Relaxed structures: P-4m2 Ga2AsP(100) [zincblende (110)] on Cmcm BaCu4S3(011)

3 cells of Ga2AsP(100) on 1 of BaCu4S3(011), with [010] along [100]; the film is strained by +4.7% and +0.4% in the plane and −1.5% along its normal. The learned potential PET-MAD placed the film on the substrate, for up to three pairs of terminations. DFT then relaxed up to 6 Å on each side of the interface, with the rest of the substrate held and the rest of the film rigid, and the same atoms of each slab alone.

The interface (18 As, 12 Ba, 48 Cu, 36 Ga, 18 P and 36 S atoms), relaxed in r2SCAN+rVV10:
168
Lattice="3.9271 0 0 0 17.4727 0 0 0 60.48" pbc="T T F"
S 1.961 13.079 6.946
S 3.926 16.684 6.889
Cu 1.958 15.527 6.969
Cu 3.924 14.066 7.066
S 0.043 3.868 7.356
Cu 0.033 6.077 7.545
Cu 2.007 4.534 8.088
Ba 1.966 1.136 8.411
S 0.027 7.955 8.609
Ba 1.986 10.475 8.727
Cu 0.002 15.836 9.028
Cu 1.956 13.907 9.074
Cu 1.991 6.909 9.216
Cu 0.062 4.926 9.672
S 0.017 12.422 10.134
S 1.965 15.871 10.176
S 0.005 1.511 10.839
S 2.015 5.187 10.919
Cu 1.98 12.669 11.388
Cu 3.885 3.587 11.638
Cu 0.01 10.682 11.625
S 1.973 9.51 11.762
Cu 1.964 1.686 11.967
Ba 0 7.228 12.524
Ba 0 16.042 12.579
Cu 1.964 4.112 13.136
S 1.964 13.684 13.372
Cu 0 12.591 13.499
Cu 0 2.18 13.609
Cu 1.964 10.878 13.582
S 1.964 0.769 14.133
S 0 4.357 14.209
S 1.964 7.269 15.011
S 0 10.856 15.087
Cu 0 0.747 15.638
Cu 1.964 9.445 15.611
Cu 1.964 16.507 15.721
S 0 15.414 15.848
Cu 0 7.514 16.084
Ba 1.964 13.056 16.641
Ba 1.964 4.397 16.696
Cu 0 9.939 17.253
S 0 2.039 17.489
Cu 1.964 0.946 17.616
Cu 1.964 8.008 17.727
Cu 0 16.706 17.7
S 0 6.597 18.25
S 1.964 10.184 18.326
S 0 13.096 19.128
S 1.964 16.683 19.204
Cu 0 15.273 19.728
Cu 0 4.862 19.838
Cu 1.964 6.575 19.755
S 1.964 3.768 19.966
Cu 1.964 13.341 20.201
Ba 0 1.411 20.758
Ba 0 10.225 20.813
Cu 1.964 15.767 21.37
S 1.964 7.867 21.606
Cu 0 6.774 21.734
Cu 1.964 5.06 21.817
Cu 0 13.835 21.844
S 1.964 12.425 22.367
S 0 16.012 22.443
S 1.964 1.451 23.246
S 0 5.038 23.321
Cu 1.964 3.627 23.845
Cu 0 12.402 23.872
Cu 1.964 10.689 23.955
S 0 9.596 24.083
Cu 0 1.696 24.319
Ba 1.964 7.238 24.875
Ba 1.964 16.052 24.93
Cu 0.034 4.107 25.494
S 3.842 13.718 25.714
Cu 1.862 12.64 25.776
Cu 3.686 10.884 25.927
Cu 2.028 2.088 26.085
S 0.031 0.772 26.502
S 2.002 4.277 26.598
S 0.043 7.115 27.236
S 1.881 10.947 27.415
Cu 0.436 9.251 27.623
Cu 3.742 16.508 28.07
Cu 1.652 0.662 28.162
Cu 2.044 7.432 28.301
S 1.817 15.523 28.349
Ba 3.851 13.17 28.946
Ba 0.083 4.139 29.087
Cu 2.215 9.848 29.404
Cu 0.084 7.917 29.811
S 2.218 1.556 30.118
Cu 0.187 0.205 30.509
S 2.057 6.722 30.474
S 0.207 10.185 30.495
Cu 2.134 16.029 30.671
Ga 1.929 13.733 31.664
P 0.136 15.685 31.853
P 0.094 3.815 32.233
Ga 2.053 2.51 32.383
Ga 2.075 7.976 32.442
P 0.116 9.376 32.486
As 2.055 12.579 33.975
Ga 0.097 16.754 33.985
As 2.062 0.764 34.076
Ga 0.114 5.045 34.198
Ga 0.095 11.116 34.182
As 2.078 6.509 34.3
Ga 2.071 2.27 36.022
P 0.1 9.57 36.032
Ga 2.062 13.99 36.009
P 0.098 15.382 35.993
P 0.108 3.657 36.101
Ga 2.065 8.18 36.085
As 2.065 0.798 37.968
Ga 0.103 5.135 37.966
As 2.065 6.623 37.968
Ga 0.103 10.959 37.966
As 2.065 12.447 37.968
Ga 0.103 16.783 37.966
Ga 2.068 2.308 39.895
P 0.103 3.709 39.893
Ga 2.068 8.132 39.895
P 0.103 9.533 39.893
Ga 2.068 13.957 39.895
P 0.103 15.357 39.893
As 2.065 0.798 41.822
Ga 0.103 5.135 41.82
As 2.065 6.623 41.822
Ga 0.103 10.959 41.82
As 2.065 12.447 41.822
Ga 0.103 16.783 41.82
Ga 2.068 2.308 43.75
P 0.103 3.709 43.747
Ga 2.068 8.132 43.75
P 0.103 9.533 43.747
Ga 2.068 13.957 43.75
P 0.103 15.357 43.747
As 2.065 0.798 45.677
Ga 0.103 5.135 45.675
As 2.065 6.623 45.677
Ga 0.103 10.959 45.675
As 2.065 12.447 45.677
Ga 0.103 16.783 45.675
Ga 2.068 2.308 47.604
P 0.103 3.709 47.601
Ga 2.068 8.132 47.604
P 0.103 9.533 47.601
Ga 2.068 13.957 47.604
P 0.103 15.357 47.601
Ga 0.105 5.144 49.507
Ga 0.105 10.968 49.507
Ga 0.105 16.792 49.507
As 2.067 0.825 49.555
As 2.067 6.649 49.555
As 2.067 12.474 49.555
P 0.102 3.7 51.436
P 0.102 9.524 51.436
P 0.102 15.348 51.436
Ga 2.068 2.307 51.557
Ga 2.068 8.131 51.557
Ga 2.068 13.956 51.557
Ga 0.096 5.544 52.894
Ga 0.096 11.368 52.894
Ga 0.096 17.193 52.894
As 2.059 0.927 53.614
As 2.059 6.751 53.614
As 2.059 12.575 53.614

The strained slab of P-4m2 Ga2AsP(100) [zincblende (110)] alone (18 As, 36 Ga and 18 P atoms), relaxed in r2SCAN+rVV10:
72
Lattice="3.9271 0 0 0 17.4727 0 0 0 34.56" pbc="T T F"
P 0.114 3.824 6.51
P 0.113 9.649 6.51
P 0.112 15.473 6.511
Ga 2.076 2.674 7.048
Ga 2.075 8.498 7.049
Ga 2.074 14.322 7.048
As 2.078 0.77 8.538
Ga 0.115 5.114 8.51
As 2.078 6.593 8.537
Ga 0.114 10.938 8.511
As 2.077 12.416 8.536
Ga 0.116 16.764 8.511
Ga 2.074 2.308 10.485
P 0.11 3.714 10.478
Ga 2.073 8.132 10.484
P 0.11 9.537 10.479
Ga 2.073 13.956 10.484
P 0.109 15.363 10.478
As 2.071 0.785 12.404
Ga 0.109 5.121 12.402
As 2.071 6.609 12.404
Ga 0.109 10.945 12.402
As 2.071 12.433 12.404
Ga 0.109 16.77 12.402
Ga 2.074 2.294 14.331
P 0.109 3.695 14.329
Ga 2.074 8.119 14.331
P 0.109 9.519 14.329
Ga 2.074 13.943 14.331
P 0.109 15.344 14.329
As 2.071 0.785 16.258
Ga 0.109 5.121 16.256
As 2.071 6.609 16.258
Ga 0.109 10.945 16.256
As 2.071 12.433 16.258
Ga 0.109 16.77 16.256
Ga 2.074 2.294 18.185
P 0.109 3.695 18.183
Ga 2.074 8.119 18.185
P 0.109 9.519 18.183
Ga 2.074 13.943 18.185
P 0.109 15.344 18.183
As 2.071 0.785 20.112
Ga 0.109 5.121 20.11
As 2.071 6.609 20.112
Ga 0.109 10.945 20.11
As 2.071 12.433 20.112
Ga 0.109 16.77 20.11
Ga 2.074 2.294 22.039
P 0.109 3.695 22.037
Ga 2.074 8.119 22.039
P 0.109 9.519 22.037
Ga 2.074 13.943 22.039
P 0.109 15.344 22.037
Ga 0.111 5.13 23.942
Ga 0.111 10.954 23.942
Ga 0.111 16.779 23.942
As 2.073 0.812 23.99
As 2.073 6.636 23.99
As 2.073 12.46 23.99
P 0.108 3.686 25.871
P 0.108 9.51 25.871
P 0.108 15.335 25.871
Ga 2.074 2.293 25.993
Ga 2.074 8.118 25.993
Ga 2.074 13.942 25.993
Ga 0.102 5.531 27.329
Ga 0.102 11.355 27.329
Ga 0.102 17.179 27.329
As 2.065 0.913 28.05
As 2.065 6.738 28.05
As 2.065 12.562 28.05

The interface (18 As, 12 Ba, 48 Cu, 36 Ga, 18 P and 36 S atoms), relaxed in r2SCAN+rVV10:
168
Lattice="3.9271 0 0 0 17.4727 0 0 0 60.48" pbc="T T F"
S 3.926 16.684 6.933
S 1.961 13.079 6.99
Cu 1.958 15.527 7.013
Cu 3.924 14.066 7.109
S 0.043 3.868 7.4
Cu 0.033 6.077 7.589
Cu 2.007 4.534 8.132
Ba 1.966 1.136 8.455
S 0.027 7.955 8.653
Ba 1.986 10.475 8.771
Cu 1.956 13.907 9.118
Cu 0.002 15.836 9.072
Cu 1.991 6.909 9.26
Cu 0.062 4.926 9.716
S 0.017 12.422 10.178
S 1.965 15.871 10.22
S 0.005 1.511 10.883
S 2.015 5.187 10.963
Cu 1.98 12.669 11.432
Cu 3.885 3.587 11.682
Cu 0.01 10.682 11.669
S 1.973 9.51 11.806
Cu 1.964 1.686 12.011
Ba 0 7.228 12.568
Ba 0 16.042 12.623
Cu 1.964 4.112 13.18
S 1.964 13.684 13.416
Cu 0 12.591 13.543
Cu 1.964 10.878 13.626
Cu 0 2.18 13.653
S 1.964 0.769 14.177
S 0 4.357 14.253
S 1.964 7.269 15.055
S 0 10.856 15.131
Cu 0 0.747 15.682
Cu 1.964 9.445 15.655
Cu 1.964 16.507 15.765
S 0 15.414 15.892
Cu 0 7.514 16.128
Ba 1.964 4.397 16.74
Ba 1.964 13.056 16.685
Cu 0 9.939 17.297
S 0 2.039 17.533
Cu 1.964 0.946 17.66
Cu 0 16.706 17.744
Cu 1.964 8.008 17.771
S 0 6.597 18.294
S 1.964 10.184 18.37
S 0 13.096 19.172
S 1.964 16.683 19.248
Cu 1.964 6.575 19.799
Cu 0 15.273 19.772
Cu 0 4.862 19.882
S 1.964 3.768 20.01
Cu 1.964 13.341 20.245
Ba 0 1.411 20.802
Ba 0 10.225 20.857
Cu 1.964 15.767 21.414
S 1.964 7.867 21.65
Cu 0 6.774 21.778
Cu 1.964 5.06 21.861
Cu 0 13.835 21.888
S 1.964 12.425 22.412
S 0 16.012 22.487
S 1.964 1.451 23.29
S 0 5.038 23.365
Cu 1.964 3.627 23.889
Cu 0 12.402 23.916
Cu 1.964 10.689 23.999
S 0 9.596 24.127
Cu 0 1.696 24.363
Ba 1.964 7.238 24.919
Ba 1.964 16.052 24.974
Cu 3.909 4.109 25.514
S 0.059 13.729 25.749
Cu 2.034 12.651 25.794
Cu 0.195 10.897 25.968
Cu 1.959 2.051 26.171
S 3.918 0.796 26.598
S 1.943 4.266 26.599
S 3.889 7.106 27.311
S 2.058 10.94 27.397
Cu 3.544 9.259 27.699
Cu 0.024 16.503 28.139
Cu 1.996 0.558 28.29
S 1.983 15.476 28.281
Cu 1.889 7.474 28.376
Ba 3.897 4.189 29.047
Ba 0.012 13.17 29.005
Cu 1.7 9.895 29.4
Cu 3.857 7.97 29.909
S 1.916 1.778 30.176
Cu 3.886 0.453 30.426
S 3.706 10.279 30.438
Cu 1.923 16.26 30.481
S 1.887 6.842 30.598
Ga 1.94 13.916 31.762
As 3.891 15.844 31.888
As 3.872 4.051 32.245
Ga 1.911 2.661 32.535
Ga 1.882 8.104 32.559
As 3.841 9.607 32.613
Ga 3.879 17.077 34.031
P 1.908 12.85 34.083
P 1.914 0.979 34.178
Ga 3.869 11.507 34.239
Ga 3.862 5.359 34.255
P 1.896 6.721 34.394
Ga 1.907 2.392 36.111
As 3.871 9.797 36.075
Ga 1.907 14.132 36.106
As 3.871 15.616 36.056
As 3.869 3.871 36.168
Ga 1.906 8.299 36.164
P 1.907 1.023 38.043
Ga 3.872 5.446 38.045
P 1.907 6.847 38.043
Ga 3.872 11.271 38.045
P 1.907 12.671 38.043
Ga 3.872 17.095 38.045
Ga 1.906 2.449 39.97
As 3.869 3.937 39.972
Ga 1.906 8.273 39.97
As 3.869 9.761 39.972
Ga 1.906 14.098 39.97
As 3.869 15.585 39.972
P 1.907 1.023 41.897
Ga 3.872 5.446 41.899
P 1.907 6.847 41.897
Ga 3.872 11.271 41.899
P 1.907 12.671 41.897
Ga 3.872 17.095 41.899
Ga 1.906 2.449 43.824
As 3.869 3.937 43.826
Ga 1.906 8.273 43.824
As 3.869 9.761 43.826
Ga 1.906 14.098 43.824
As 3.869 15.585 43.826
P 1.907 1.023 45.751
Ga 3.872 5.446 45.754
P 1.907 6.847 45.751
Ga 3.872 11.271 45.754
P 1.907 12.671 45.751
Ga 3.872 17.095 45.754
Ga 1.906 2.449 47.678
As 3.869 3.937 47.68
Ga 1.906 8.273 47.678
As 3.869 9.761 47.68
Ga 1.906 14.098 47.678
As 3.869 15.585 47.68
P 1.906 1.041 49.601
Ga 3.872 5.459 49.599
P 1.906 6.866 49.601
Ga 3.872 11.283 49.599
P 1.906 12.69 49.601
Ga 3.872 17.108 49.599
As 3.868 3.92 51.545
As 3.868 9.744 51.545
As 3.868 15.569 51.545
Ga 1.906 2.44 51.569
Ga 1.906 8.265 51.569
Ga 1.906 14.089 51.569
Ga 3.864 -0.001 53.034
Ga 3.864 5.824 53.034
Ga 3.864 11.648 53.034
P 1.9 1.151 53.569
P 1.9 6.976 53.569
P 1.9 12.8 53.569

The strained slab of P-4m2 Ga2AsP(100) [zincblende (110)] alone (18 As, 36 Ga and 18 P atoms), relaxed in r2SCAN+rVV10:
72
Lattice="3.9271 0 0 0 17.4727 0 0 0 34.56" pbc="T T F"
As 3.871 4.048 6.513
As 3.871 9.872 6.514
As 3.871 15.696 6.513
Ga 1.907 2.852 7.247
Ga 1.907 8.676 7.248
Ga 1.907 14.501 7.247
Ga 3.871 5.436 8.566
Ga 3.871 11.26 8.566
Ga 3.871 17.085 8.566
P 1.907 1.001 8.686
P 1.907 6.825 8.686
P 1.907 12.65 8.686
Ga 1.906 2.447 10.62
As 3.869 3.952 10.568
Ga 1.906 8.272 10.62
As 3.869 9.776 10.569
Ga 1.906 14.096 10.62
As 3.869 15.601 10.568
P 1.904 1.017 12.523
Ga 3.869 5.44 12.525
P 1.904 6.841 12.523
Ga 3.869 11.264 12.525
P 1.904 12.665 12.523
Ga 3.869 17.089 12.525
Ga 1.903 2.443 14.45
Ga 1.903 8.267 14.45
Ga 1.903 14.091 14.45
As 3.866 3.931 14.452
As 3.866 9.755 14.452
As 3.866 15.579 14.452
P 1.904 1.017 16.377
Ga 3.869 5.44 16.379
P 1.904 6.841 16.377
Ga 3.869 11.264 16.379
P 1.904 12.665 16.377
Ga 3.869 17.089 16.379
Ga 1.903 2.443 18.304
As 3.866 3.931 18.306
Ga 1.903 8.267 18.304
As 3.866 9.755 18.306
Ga 1.903 14.091 18.304
As 3.866 15.579 18.306
P 1.904 1.017 20.231
Ga 3.869 5.44 20.233
P 1.904 6.841 20.231
Ga 3.869 11.264 20.233
P 1.904 12.665 20.231
Ga 3.869 17.089 20.233
Ga 1.903 2.443 22.158
As 3.866 3.931 22.16
Ga 1.903 8.267 22.158
As 3.866 9.755 22.16
Ga 1.903 14.091 22.158
As 3.866 15.579 22.16
P 1.903 1.035 24.081
Ga 3.869 5.453 24.079
P 1.903 6.859 24.081
Ga 3.869 11.277 24.079
P 1.903 12.684 24.081
Ga 3.869 17.101 24.079
Ga 1.903 2.434 26.049
As 3.865 3.914 26.025
Ga 1.903 8.258 26.049
As 3.865 9.738 26.025
Ga 1.903 14.083 26.049
As 3.865 15.562 26.025
Ga 3.861 5.817 27.514
Ga 3.861 11.642 27.514
Ga 3.861 17.466 27.514
P 1.897 1.145 28.049
P 1.897 6.969 28.049
P 1.897 12.794 28.049
